Relaxed structures: I-42d ZnSiAs2(110) on F-43m CuCl(110)

1 cell of ZnSiAs2(110) on 2 of CuCl(110), with [1-11] along [1-1-2]; the film is strained by −2.2% and −4.7% in the plane and +1.8% along its normal. The learned potential PET-MAD placed the film on the substrate, for up to three pairs of terminations. DFT then relaxed up to 6 Å on each side of the interface, with the rest of the substrate held and the rest of the film rigid, and the same atoms of each slab alone.

The interface (24 As, 24 Cl, 24 Cu, 12 Si and 12 Zn atoms), relaxed in r2SCAN+rVV10:
96
Lattice="3.7683 5.3291 0 -3.7683 5.3291 0 0 0 60.48" pbc="T T F"
Cl 0.012 3.621 7.484
Cl 0.012 8.95 7.484
Cu -1.87 2.866 8.55
Cu 1.899 2.866 8.55
Cu 0.015 4.483 9.521
Cu 0.015 9.812 9.521
Cl -1.877 6.169 9.624
Cl 1.891 6.169 9.624
Cu -1.888 7.871 11.091
Cu 1.88 7.871 11.091
Cl -0.001 3.783 11.656
Cl -0.001 9.112 11.656
Cu 0 0 13.345
Cu 0 5.329 13.345
Cl -1.884 6.661 13.345
Cl 1.884 6.661 13.345
Cu -1.884 2.665 15.229
Cu 1.884 2.665 15.229
Cl 0 3.997 15.229
Cl 0 9.326 15.229
Cu 0 0 17.113
Cu 0 5.329 17.113
Cl -1.884 6.661 17.113
Cl 1.884 6.661 17.113
Cu -1.884 2.665 18.997
Cu 1.884 2.665 18.997
Cl 0 3.997 18.997
Cl 0 9.326 18.997
Cu 0 0 20.881
Cu 0 5.329 20.881
Cl -1.884 6.661 20.881
Cl 1.884 6.661 20.881
Cu -1.884 2.665 22.765
Cu 1.884 2.665 22.765
Cl 0 3.997 22.765
Cl 0 9.326 22.765
Cu -0.169 0.243 24.408
Cu 0.125 5.427 24.553
Cl -1.888 6.625 24.582
Cl 1.835 6.879 24.813
Cu 1.841 2.784 26.336
Cl -0.057 9.409 26.289
Cl -0.035 4.077 26.457
Cu -1.969 2.949 27.106
Cl -1.962 6.717 28.18
Cu -3.318 4.867 28.386
Cu -0.688 4.861 28.571
Cl 1.913 6.533 28.605
As -0.027 9.023 30.27
As -0.107 3.639 30.413
Si 1.747 7.663 30.548
Zn -1.891 7.647 30.564
Si -0.065 4.874 32.418
As 1.816 6.219 32.369
Zn -0.053 10.097 32.413
As -1.938 6.228 32.494
As -0.033 3.59 34.379
Si -1.955 7.529 34.446
Zn 1.825 7.497 34.439
As -0.098 8.899 34.504
As -1.987 6.247 36.404
Zn -0.07 4.846 36.451
As 1.856 6.236 36.509
Si -0.063 10.189 36.458
As -0.026 8.9 38.414
As -0.101 3.584 38.52
Zn -1.951 7.513 38.472
Si 1.825 7.526 38.467
As 1.781 6.247 40.43
Si -0.063 4.86 40.484
As -1.913 6.236 40.535
Zn -0.07 10.175 40.477
As -0.026 3.571 42.441
Si -1.943 7.526 42.493
Zn 1.817 7.513 42.498
As -0.101 8.913 42.546
Zn -0.07 4.846 44.504
As -1.987 6.247 44.456
Si -0.063 10.189 44.51
As 1.856 6.236 44.561
Zn -1.951 7.513 46.524
Si 1.825 7.526 46.519
As -0.026 8.9 46.467
As -0.101 3.584 46.572
Si -0.079 4.871 48.512
As 1.781 6.25 48.514
Zn -0.046 10.194 48.496
As -1.907 6.282 48.588
As -0.046 3.554 50.442
Si -1.904 7.571 50.578
As -0.025 8.94 50.582
Zn 1.848 7.402 50.721
Zn -0.017 5.223 52.126
Si 3.567 5.349 52.124
As -2.022 6.475 52.657
As 1.825 6.403 53.027

The strained slab of I-42d ZnSiAs2(110) alone (24 As, 12 Si and 12 Zn atoms), relaxed in r2SCAN+rVV10:
48
Lattice="3.7683 5.3291 0 -3.7683 5.3291 0 0 0 38.4" pbc="T T F"
As -0.058 9.073 7.626
As -0.158 3.849 8.032
Zn -1.917 7.929 8.556
Si 1.673 8.032 8.569
Zn -0.02 10.063 9.949
Si -0.03 4.928 10.106
As 1.867 6.276 10.084
As -1.934 6.246 10.237
As -0.024 3.642 12.083
Zn 1.841 7.542 12.177
Si -1.97 7.554 12.174
As -0.107 8.934 12.167
As -1.988 6.265 14.113
Zn -0.07 4.864 14.161
As 1.855 6.254 14.219
Si -0.063 10.208 14.167
As -0.026 8.918 16.124
As -0.101 3.602 16.229
Zn -1.952 7.531 16.182
Si 1.825 7.544 16.176
As 1.781 6.265 18.139
Si -0.063 4.878 18.193
As -1.913 6.254 18.245
Zn -0.07 10.194 18.187
As -0.026 3.589 20.15
Si -1.944 7.544 20.202
Zn 1.817 7.531 20.208
As -0.101 8.931 20.255
Zn -0.07 4.864 22.213
As -1.988 6.265 22.165
Si -0.063 10.208 22.219
As 1.855 6.254 22.271
Zn -1.952 7.531 24.234
Si 1.825 7.544 24.228
As -0.026 8.918 24.176
As -0.101 3.602 24.282
Si -0.08 4.889 26.222
As 1.781 6.268 26.224
Zn -0.047 10.212 26.205
As -1.908 6.3 26.298
As -0.046 3.572 28.151
Si -1.905 7.589 28.288
As -0.025 8.958 28.291
Zn 1.847 7.42 28.43
Zn -0.018 5.241 29.835
Si 3.567 5.367 29.834
As -2.022 6.493 30.367
As 1.825 6.421 30.736
